Relaxed point defects in Ba2SrB18 (P4/mmm)

Each is one defect in a periodic cell, named by the atoms that it adds and removes. Nearby atoms may have rearranged, and its site needn't be the most stable one. Unless it was free, the lattice is the bulk crystal's, which may come from another functional.

One interstitial H atom (B36Ba4HSr2), relaxed in r2SCAN with the lattice free:
43
Lattice="4.2446 -4.2446 0 -0.0018 -8.491 -0.0021 -0.0077 -21.2305 -12.7406" pbc="T T T"
B 2.108 -27.606 -11.91
B 2.114 -23.356 -11.912
B 3.368 -27.607 -10.681
B 2.107 -26.346 -10.681
B 2.111 -24.611 -10.675
B 0.859 -23.359 -10.675
B 3.367 -23.356 -10.67
B 2.113 -22.103 -10.67
B 2.114 -20.369 -10.667
B 0.855 -19.111 -10.667
B 2.114 -23.356 -9.409
B 2.122 -19.103 -9.422
Ba 4.192 -25.522 -8.63
Ba 4.237 -21.233 -8.556
B 2.118 -23.351 -7.652
B 2.192 -19.033 -7.683
H 1.27 -19.955 -7.227
B 3.377 -19.107 -6.387
B 2.118 -17.848 -6.387
B 2.117 -16.117 -6.387
B 0.864 -14.863 -6.387
B 3.358 -14.86 -6.372
B 2.121 -13.622 -6.372
B 2.196 -20.4 -6.301
B 0.825 -19.029 -6.301
B 2.119 -19.106 -5.121
B 2.107 -14.873 -5.116
Ba 4.231 -16.994 -4.218
Ba 0.002 -8.489 -4.186
B 2.114 -14.867 -3.365
B 2.116 -10.62 -3.365
B 3.369 -14.866 -2.107
B 2.114 -13.611 -2.107
B 2.115 -11.876 -2.108
B 0.86 -10.621 -2.108
B 3.371 -10.62 -2.107
B 2.116 -9.365 -2.107
B 2.117 -7.629 -2.104
B 0.862 -6.374 -2.104
B 2.116 -10.62 -0.871
B 2.115 -6.376 -0.866
Sr 4.24 -12.741 -0.031
Sr 4.24 -8.496 -0.027

One interstitial Li atom (B90Ba10LiSr5), relaxed in r2SCAN with the lattice free:
106
Lattice="8.5124 -4.2389 0 4.2573 8.4801 0 0 0 12.724" pbc="T T T"
Sr 4.219 -0.009 0
Sr 8.14 -0.023 0
Li 2.132 4.231 0
Sr 4.636 4.245 0
Sr 8.556 4.232 0
Sr 4.26 8.471 0
B 6.369 -2.136 0.854
B 2.13 2.114 0.851
B 6.388 2.111 0.857
B 10.646 2.108 0.851
B 6.407 6.358 0.854
B 5.125 -2.133 2.099
B 7.636 -2.131 2.09
B 9.38 -2.129 2.09
B 2.134 -0.872 2.089
B 6.371 -0.882 2.099
B 2.131 0.864 2.083
B 6.374 0.86 2.1
B 10.646 0.858 2.093
B 3.39 2.114 2.093
B 5.13 2.117 2.096
B 7.646 2.106 2.096
B 9.386 2.108 2.093
B 2.129 3.364 2.093
B 6.402 3.363 2.1
B 10.645 3.358 2.083
B 6.404 5.104 2.099
B 10.641 5.094 2.089
B 3.396 6.351 2.09
B 5.139 6.354 2.09
B 7.651 6.356 2.099
B 2.129 2.119 3.347
B 10.647 2.104 3.347
B 6.385 -2.134 3.353
B 6.388 2.111 3.355
B 6.391 6.356 3.353
Ba 4.255 -0.009 4.243
Ba 8.512 -0.011 4.239
Ba 4.263 4.233 4.239
Ba 8.521 4.231 4.243
Ba 4.26 8.471 4.238
B 6.387 -2.131 5.107
B 2.13 2.115 5.106
B 6.388 2.111 5.108
B 10.645 2.108 5.106
B 6.389 6.353 5.107
B 5.133 -2.129 6.362
B 7.642 -2.129 6.362
B 9.389 -2.127 6.362
B 2.131 -0.877 6.362
B 6.387 -0.878 6.362
B 2.131 0.861 6.362
B 6.387 0.86 6.362
B 10.645 0.859 6.362
B 3.385 2.112 6.362
B 5.133 2.112 6.362
B 7.643 2.11 6.362
B 9.39 2.11 6.362
B 2.131 3.363 6.362
B 6.388 3.363 6.362
B 10.645 3.361 6.362
B 6.389 5.101 6.362
B 10.645 5.099 6.362
B 3.387 6.349 6.362
B 5.134 6.351 6.362
B 7.643 6.352 6.362
B 6.387 -2.131 7.618
B 2.13 2.115 7.619
B 6.388 2.111 7.617
B 10.645 2.108 7.619
B 6.389 6.353 7.618
Ba 4.255 -0.009 8.482
Ba 8.512 -0.011 8.486
Ba 4.263 4.233 8.486
Ba 8.521 4.231 8.482
Ba 4.26 8.471 8.486
B 6.385 -2.134 9.371
B 2.129 2.119 9.377
B 6.388 2.111 9.369
B 10.647 2.104 9.377
B 6.391 6.356 9.371
B 5.125 -2.133 10.626
B 7.636 -2.131 10.634
B 9.38 -2.129 10.635
B 2.134 -0.872 10.635
B 6.371 -0.882 10.625
B 2.131 0.864 10.641
B 6.374 0.86 10.624
B 10.646 0.858 10.632
B 3.39 2.114 10.632
B 5.13 2.117 10.628
B 7.646 2.106 10.628
B 9.386 2.108 10.632
B 2.129 3.364 10.632
B 6.402 3.363 10.624
B 10.645 3.358 10.641
B 6.404 5.104 10.625
B 10.641 5.094 10.635
B 3.396 6.351 10.635
B 5.139 6.354 10.634
B 7.651 6.356 10.626
B 6.369 -2.136 11.871
B 2.13 2.114 11.874
B 6.388 2.111 11.868
B 10.646 2.108 11.874
B 6.407 6.358 11.871

One interstitial Ni atom (B90Ba10NiSr5, net moment 1 μB), relaxed in r2SCAN with the lattice free:
106
Lattice="8.5221 -4.2404 0 4.2623 8.4832 0 0 0 12.7273" pbc="T T T"
Sr 4.228 -0.002 0
Sr 8.114 -0.024 0
Ni 2.134 4.232 0
Sr 4.677 4.248 0
Sr 8.562 4.226 0
Sr 4.265 8.474 0
B 2.133 2.123 0.846
B 10.658 2.101 0.846
B 6.376 -2.142 0.856
B 6.395 2.112 0.861
B 6.415 6.366 0.856
B 5.13 -2.135 2.1
B 7.644 -2.138 2.095
B 9.391 -2.144 2.105
B 2.14 -0.869 2.089
B 6.379 -0.886 2.104
B 2.135 0.864 2.084
B 6.383 0.859 2.107
B 10.658 0.851 2.087
B 3.394 2.101 2.109
B 5.136 2.114 2.103
B 7.654 2.11 2.103
B 9.396 2.123 2.109
B 2.132 3.373 2.087
B 6.408 3.365 2.107
B 10.655 3.36 2.084
B 6.412 5.11 2.104
B 10.65 5.093 2.089
B 3.4 6.368 2.105
B 5.146 6.362 2.095
B 7.661 6.359 2.1
B 6.39 -2.142 3.356
B 2.131 2.123 3.351
B 6.395 2.112 3.36
B 10.659 2.101 3.351
B 6.4 6.366 3.356
Ba 4.264 -0.01 4.245
Ba 8.519 -0.012 4.236
Ba 4.271 4.236 4.236
Ba 8.526 4.234 4.245
Ba 4.265 8.474 4.241
B 6.393 -2.135 5.109
B 2.133 2.12 5.108
B 6.395 2.112 5.11
B 10.657 2.104 5.108
B 6.397 6.359 5.109
B 5.139 -2.131 6.364
B 7.65 -2.13 6.364
B 9.399 -2.126 6.364
B 2.133 -0.875 6.364
B 6.394 -0.881 6.364
B 2.134 0.863 6.364
B 6.394 0.86 6.364
B 10.657 0.859 6.364
B 3.39 2.115 6.364
B 5.139 2.114 6.364
B 7.651 2.11 6.364
B 9.4 2.109 6.364
B 2.134 3.365 6.364
B 6.396 3.364 6.364
B 10.657 3.361 6.364
B 6.396 5.104 6.364
B 10.657 5.099 6.364
B 3.391 6.35 6.364
B 5.141 6.354 6.364
B 7.651 6.355 6.364
B 6.393 -2.135 7.619
B 2.133 2.12 7.62
B 6.395 2.112 7.618
B 10.657 2.104 7.62
B 6.397 6.359 7.619
Ba 4.264 -0.01 8.483
Ba 8.519 -0.012 8.492
Ba 4.271 4.236 8.492
Ba 8.526 4.234 8.483
Ba 4.265 8.474 8.487
B 6.39 -2.142 9.372
B 2.131 2.123 9.377
B 6.395 2.112 9.368
B 10.659 2.101 9.377
B 6.4 6.366 9.372
B 5.13 -2.135 10.627
B 7.644 -2.138 10.633
B 9.391 -2.144 10.623
B 2.14 -0.869 10.639
B 6.379 -0.886 10.624
B 2.135 0.864 10.644
B 6.383 0.859 10.621
B 10.658 0.851 10.641
B 3.394 2.101 10.619
B 5.136 2.114 10.625
B 7.654 2.11 10.625
B 9.396 2.123 10.619
B 2.132 3.373 10.641
B 6.408 3.365 10.621
B 10.655 3.36 10.644
B 6.412 5.11 10.624
B 10.65 5.093 10.639
B 3.4 6.368 10.623
B 5.146 6.362 10.633
B 7.661 6.359 10.627
B 6.376 -2.142 11.872
B 2.133 2.123 11.882
B 6.395 2.112 11.867
B 10.658 2.101 11.882
B 6.415 6.366 11.872

One interstitial O atom (B90Ba10OSr5), relaxed in r2SCAN with the lattice free:
106
Lattice="8.4783 -4.2394 -0.002 4.2397 8.4799 -0.0013 -0.0031 -0.0005 12.9099" pbc="T T T"
B 2.153 2.118 0.687
B 6.316 -2.126 0.847
B 10.588 2.147 0.848
B 6.374 2.124 0.855
B 6.36 6.326 0.852
B 9.316 -2.121 1.821
B 2.097 0.842 1.884
B 2.1 3.392 1.886
B 7.601 -2.119 2.022
B 2.105 -0.875 2.046
B 10.588 0.869 2.042
B 3.383 2.116 1.951
B 5.097 -2.119 2.12
B 6.351 -0.867 2.095
B 6.352 0.864 2.098
B 5.103 2.116 2.067
B 7.605 2.117 2.118
B 9.339 2.119 2.111
B 6.351 3.369 2.12
B 10.593 3.372 2.116
B 6.35 5.102 2.122
B 10.592 5.108 2.111
B 3.365 6.355 2.096
B 5.096 6.354 2.097
B 7.602 6.359 2.119
B 2.049 2.116 2.976
B 6.389 -2.111 3.372
B 6.333 2.108 3.379
B 10.597 2.091 3.373
B 6.338 6.384 3.377
Ba 8.477 -4.231 4.28
Ba 4.206 0.014 4.281
Ba 8.483 -0.016 4.28
O 1.671 2.11 4.277
Ba 4.205 4.218 4.281
Ba 8.474 4.24 4.282
B 6.391 -2.113 5.192
B 6.333 2.108 5.185
B 10.597 2.09 5.189
B 6.34 6.383 5.188
B 2.051 2.116 5.576
B 5.103 -2.121 6.446
B 7.603 2.116 6.444
B 9.341 2.118 6.449
B 6.352 3.368 6.443
B 10.594 3.368 6.445
B 6.352 5.106 6.442
B 10.594 5.107 6.449
B 7.603 6.359 6.444
B 7.603 -2.121 6.533
B 2.107 -0.875 6.513
B 6.353 -0.87 6.466
B 6.353 0.864 6.462
B 10.589 0.868 6.513
B 5.104 2.115 6.492
B 3.365 6.354 6.466
B 5.099 6.354 6.463
B 3.38 2.115 6.605
B 9.322 -2.122 6.725
B 2.101 0.846 6.668
B 2.103 3.387 6.667
B 6.327 -2.126 7.731
B 6.37 2.122 7.722
B 10.59 2.139 7.727
B 6.36 6.333 7.725
B 2.145 2.117 7.885
Ba 4.247 -0.012 8.646
Ba 4.247 4.245 8.646
Ba 8.475 4.237 8.615
Ba 8.465 0.011 8.655
Ba 12.705 4.225 8.654
B 6.345 -2.125 9.52
B 6.37 2.121 9.517
B 10.593 2.13 9.518
B 6.361 6.344 9.518
B 2.149 2.117 9.552
B 5.102 -2.126 10.784
B 7.61 -2.124 10.787
B 9.356 -2.123 10.776
B 2.125 -0.875 10.786
B 6.356 -0.872 10.787
B 2.131 0.862 10.774
B 6.362 0.868 10.787
B 10.6 0.87 10.783
B 3.39 2.119 10.77
B 5.116 2.12 10.782
B 7.616 2.121 10.785
B 9.347 2.122 10.785
B 2.129 3.373 10.774
B 6.365 3.37 10.785
B 10.594 3.375 10.784
B 6.361 5.1 10.784
B 10.593 5.106 10.785
B 3.37 6.362 10.788
B 5.109 6.356 10.787
B 7.611 6.35 10.785
B 6.34 -2.125 12.034
B 2.156 2.118 11.97
B 6.369 2.122 12.035
B 10.592 2.132 12.033
B 6.361 6.342 12.035
Sr 4.237 -0.005 12.869
Sr 8.468 0.007 12.858
Sr 4.238 4.237 12.868
Sr 8.473 4.238 12.905
Sr 12.707 4.229 12.856

One interstitial F atom (B90Ba10FSr5), relaxed in r2SCAN with the lattice free:
106
Lattice="8.4878 -4.2457 0.0029 4.2439 8.4912 0.0014 0.0044 0 12.877" pbc="T T T"
Sr 4.258 -0.02 0.043
Sr 8.486 4.245 0.002
Sr 4.263 4.255 0.043
Sr 8.471 0.02 0.055
Sr 12.712 4.223 0.056
B 6.354 -2.129 0.859
B 2.17 2.12 0.916
B 6.379 2.125 0.858
B 10.608 2.132 0.86
B 6.373 6.352 0.858
B 5.114 -2.13 2.108
B 7.626 -2.128 2.104
B 9.373 -2.127 2.114
B 2.135 -0.876 2.105
B 6.37 -0.874 2.104
B 2.141 0.861 2.115
B 6.373 0.869 2.105
B 10.617 0.87 2.108
B 3.402 2.122 2.12
B 5.127 2.123 2.11
B 7.629 2.125 2.106
B 9.361 2.123 2.107
B 2.138 3.378 2.115
B 6.376 3.375 2.107
B 10.609 3.378 2.108
B 6.374 5.108 2.108
B 10.611 5.112 2.107
B 3.378 6.369 2.103
B 5.12 6.366 2.105
B 7.625 6.36 2.107
B 2.162 2.12 3.34
B 6.36 -2.128 3.372
B 6.381 2.124 3.374
B 10.61 2.13 3.373
B 6.373 6.355 3.373
Ba 4.263 -0.021 4.231
Ba 8.473 0.018 4.22
Ba 12.716 4.224 4.222
Ba 4.265 4.258 4.23
Ba 8.489 4.244 4.265
B 2.151 2.119 5.027
B 6.342 -2.129 5.15
B 6.38 2.126 5.156
B 10.604 2.14 5.153
B 6.37 6.344 5.154
B 9.323 -2.126 6.167
B 2.103 0.83 6.238
B 2.103 3.409 6.237
B 3.409 2.119 6.3
B 5.115 -2.124 6.434
B 7.613 -2.125 6.356
B 2.112 -0.883 6.377
B 6.367 -0.871 6.415
B 6.365 0.868 6.418
B 10.599 0.875 6.376
B 5.121 2.121 6.396
B 7.615 2.124 6.431
B 9.352 2.123 6.427
B 6.364 3.376 6.433
B 10.607 3.372 6.431
B 6.364 5.113 6.434
B 10.611 5.113 6.429
B 3.37 6.36 6.414
B 5.108 6.361 6.417
B 7.616 6.368 6.435
B 2.064 2.119 7.246
B 6.403 -2.119 7.689
B 6.347 2.118 7.693
B 10.606 2.094 7.691
B 6.353 6.388 7.692
Ba 4.259 -0.027 8.592
Ba 8.429 0.065 8.594
F 1.575 2.118 8.599
Ba 12.669 4.173 8.595
Ba 4.257 4.259 8.592
Ba 8.487 4.252 8.592
B 6.402 -2.118 9.496
B 6.348 2.117 9.491
B 10.607 2.095 9.497
B 6.352 6.387 9.492
B 2.062 2.119 9.956
B 5.11 -2.123 10.751
B 7.611 -2.124 10.839
B 2.111 -0.884 10.813
B 6.365 -0.869 10.774
B 6.365 0.866 10.771
B 10.598 0.876 10.819
B 5.122 2.12 10.793
B 7.618 2.124 10.756
B 9.35 2.125 10.762
B 6.365 3.377 10.753
B 10.607 3.376 10.758
B 6.363 5.109 10.751
B 10.609 5.113 10.76
B 3.371 6.36 10.772
B 5.106 6.359 10.772
B 7.616 6.367 10.75
B 3.413 2.119 10.895
B 9.318 -2.126 11.041
B 2.1 0.825 10.961
B 2.1 3.413 10.962
B 6.331 -2.129 12.021
B 6.384 2.127 12.014
B 10.604 2.148 12.021
B 6.372 6.336 12.016
B 2.161 2.119 12.151

One interstitial C atom (B90Ba10CSr5), relaxed in r2SCAN with the lattice free:
106
Lattice="8.4714 -4.2603 0.0184 4.2359 8.521 -0.0368 0 -0.0553 12.7828" pbc="T T T"
B 2.123 2.07 0.822
B 10.592 2.331 0.771
B 6.374 6.367 0.811
B 6.401 -2.105 0.881
B 6.305 2.148 0.853
B 2.12 3.561 1.668
B 10.589 0.993 1.825
B 9.332 2.17 2.036
B 3.375 6.42 2.019
B 5.113 6.41 2.042
B 5.132 -2.118 2.114
B 2.136 -0.884 2.059
B 6.355 -0.843 2.12
B 2.126 0.841 2.06
B 6.322 0.897 2.098
B 5.073 2.184 2.137
B 7.585 2.155 2.07
B 6.345 3.404 2.094
B 10.605 3.45 2.067
B 6.36 5.138 2.069
B 10.637 5.175 2.099
B 7.624 6.394 2.061
B 7.641 -2.064 2.159
B 9.405 -2.048 2.184
B 3.311 2.21 2.167
C 2.121 3.167 3.113
B 10.588 2.123 3.281
B 6.362 6.387 3.323
B 6.37 -2.108 3.391
B 6.354 2.134 3.361
B 2.123 1.735 3.535
Ba 8.477 4.238 4.222
Ba 4.26 4.258 4.246
Ba 4.207 8.444 4.24
Ba 4.275 -0.069 4.291
Ba 8.457 0.002 4.266
B 6.355 2.093 5.131
B 10.59 2.069 5.086
B 6.363 6.36 5.111
B 6.366 -2.163 5.156
B 2.123 1.866 5.236
B 10.591 0.803 6.35
B 3.369 6.328 6.347
B 5.111 -2.18 6.413
B 7.61 -2.195 6.421
B 9.343 -2.209 6.436
B 6.368 -0.927 6.417
B 6.368 0.828 6.398
B 3.376 2.052 6.417
B 5.112 2.068 6.398
B 7.61 2.083 6.381
B 9.344 2.073 6.361
B 2.122 3.288 6.374
B 6.358 3.334 6.383
B 10.591 3.323 6.36
B 6.361 5.079 6.366
B 10.589 5.083 6.369
B 5.11 6.332 6.367
B 7.609 6.336 6.372
B 2.122 -0.946 6.46
B 2.124 0.772 6.548
B 6.367 2.086 7.648
B 10.591 2.058 7.614
B 6.358 6.309 7.632
B 6.357 -2.182 7.671
B 2.123 2.074 7.692
Ba 4.247 -0.053 8.549
Ba 8.485 -0.05 8.535
Ba 4.232 4.205 8.513
Ba 8.479 4.209 8.509
Ba 4.237 8.465 8.501
B 6.362 -2.17 9.436
B 2.123 2.1 9.432
B 6.358 2.083 9.415
B 10.591 2.074 9.383
B 6.363 6.324 9.387
B 2.124 0.82 10.649
B 10.596 3.356 10.608
B 10.597 5.097 10.646
B 5.11 6.347 10.642
B 7.613 6.341 10.649
B 3.374 6.354 10.629
B 5.111 -2.175 10.701
B 7.613 -2.173 10.695
B 9.344 -2.177 10.708
B 2.126 -0.925 10.671
B 6.36 -0.916 10.693
B 6.358 0.834 10.684
B 10.593 0.84 10.687
B 3.374 2.083 10.688
B 5.105 2.086 10.672
B 7.607 2.095 10.678
B 9.343 2.098 10.654
B 2.123 3.341 10.698
B 6.356 3.343 10.67
B 6.36 5.086 10.652
B 6.373 -2.173 11.944
B 2.124 2.029 11.914
B 6.341 2.097 11.922
B 10.596 2.168 11.874
B 6.363 6.34 11.887
Sr 8.434 0.011 12.721
Sr 4.276 4.264 12.697
Sr 4.24 -0.063 12.768
Sr 0.009 -0.049 12.754
Sr 8.483 4.232 12.754
